Relaxed surfaces of DyRhO3 (Pnma)

Miller indices refer to the conventional cell with roughly a = 5.8 Å, b = 7.6 Å, c = 5.2 Å. A slab's termination, or an adsorbate's site, needn't be the most stable one. Unless it was free, the lattice is the bulk crystal's, which may come from another functional.

A (011) slab (24 Dy, 72 O and 24 Rh atoms), relaxed in r2SCAN with the first 44 atoms held:
120
Lattice="9.1872 0 0 0 11.5134 0 0 0 28.2149" pbc="T T F"
O 5.918 3.169 11.962
O 1.325 5.466 11.962
O 5.918 8.926 11.962
O 1.325 11.223 11.962
Rh 3.276 0 12.463
Rh 7.87 2.878 12.463
Rh 3.276 5.757 12.463
Rh 7.87 8.635 12.463
O 5.227 0.291 12.965
O 0.634 2.588 12.965
O 5.227 6.047 12.965
O 0.634 8.344 12.965
O 3.136 3.973 13.483
O 7.729 4.662 13.483
O 3.136 9.73 13.483
O 7.729 10.419 13.483
Dy 0.149 0.49 13.669
Dy 4.743 2.388 13.669
Dy 0.149 6.247 13.669
Dy 4.743 8.145 13.669
O 2.7 1.095 14.115
O 7.294 1.783 14.115
O 2.7 6.852 14.115
O 7.294 7.54 14.115
Rh 6.392 0 14.609
Rh 1.798 2.878 14.609
Rh 6.392 5.757 14.609
Rh 1.798 8.635 14.609
O 5.49 3.973 15.104
O 0.896 4.662 15.104
O 5.49 9.73 15.104
O 0.896 10.419 15.104
Dy 8.041 3.369 15.55
Dy 3.447 5.266 15.55
Dy 8.041 9.125 15.55
Dy 3.447 11.023 15.55
O 5.054 1.095 15.736
O 0.461 1.783 15.736
O 5.054 6.852 15.736
O 0.461 7.54 15.736
O 2.963 3.169 16.253
O 7.556 5.466 16.253
O 2.963 8.926 16.253
O 7.556 11.223 16.253
O 8.703 3.28 7.589
O 4.11 11.112 7.589
Rh 7.441 4.646 7.956
Rh 2.848 9.746 7.956
Rh 1.341 3.082 8.355
Rh 5.935 11.31 8.355
O 8.402 6.109 8.57
O 3.808 8.282 8.57
O 7.911 0.196 8.75
O 3.317 2.682 8.75
O 1.603 4.815 9.227
O 6.196 9.576 9.227
O 6.189 3.927 9.281
O 1.595 10.465 9.281
Dy 3.15 0.601 9.524
Dy 7.744 2.277 9.524
Dy 3.153 6.372 9.508
Dy 7.747 8.02 9.508
O 5.741 6.867 9.734
O 1.148 7.525 9.734
O 5.606 1.184 9.824
O 1.012 1.695 9.824
Rh 4.669 2.924 10.28
Rh 0.244 5.803 10.28
Rh 4.838 8.588 10.28
Rh 0.076 11.468 10.28
O 8.547 3.964 10.819
O 3.931 4.745 10.815
O 8.524 9.646 10.815
O 3.953 10.428 10.819
Dy 6.385 5.272 11.236
Dy 1.791 9.12 11.236
Dy 1.785 3.383 11.275
Dy 6.378 11.009 11.275
O 8.028 6.854 11.416
O 3.434 7.538 11.416
O 7.997 1.043 11.499
O 3.403 1.835 11.499
Rh 0.327 0.026 16.744
Rh 4.921 2.853 16.744
Rh 0.348 5.792 16.735
Rh 4.941 8.6 16.735
O 2.277 0.362 17.178
O 6.871 2.517 17.178
O 2.254 6.115 17.261
O 6.848 8.277 17.261
O 0.241 4.029 17.809
O 4.891 4.541 17.822
O 0.297 9.851 17.822
O 4.834 10.362 17.809
Dy 6.399 0.474 18.087
Dy 1.806 2.405 18.087
O 8.783 1.088 18.346
O 4.189 1.791 18.346
Dy 6.501 6.132 18.364
O 8.99 6.876 18.379
O 4.396 7.516 18.379
Dy 1.907 8.259 18.364
Rh 7.9 2.972 18.798
Rh 3.477 5.711 18.849
Rh 8.071 8.681 18.849
Rh 3.306 11.419 18.798
O 2.555 4.004 19.526
O 7.148 10.388 19.526
O 7.579 4.609 19.743
Dy 0.625 5.313 19.672
Dy 5.219 9.079 19.672
O 2.985 9.782 19.743
O 1.954 0.928 19.839
O 6.548 1.95 19.839
Dy 4.88 3.388 19.809
Dy 0.286 11.003 19.809
O 2.233 6.747 19.945
O 6.827 7.645 19.945
O 4.912 5.518 20.143
O 0.318 8.873 20.143
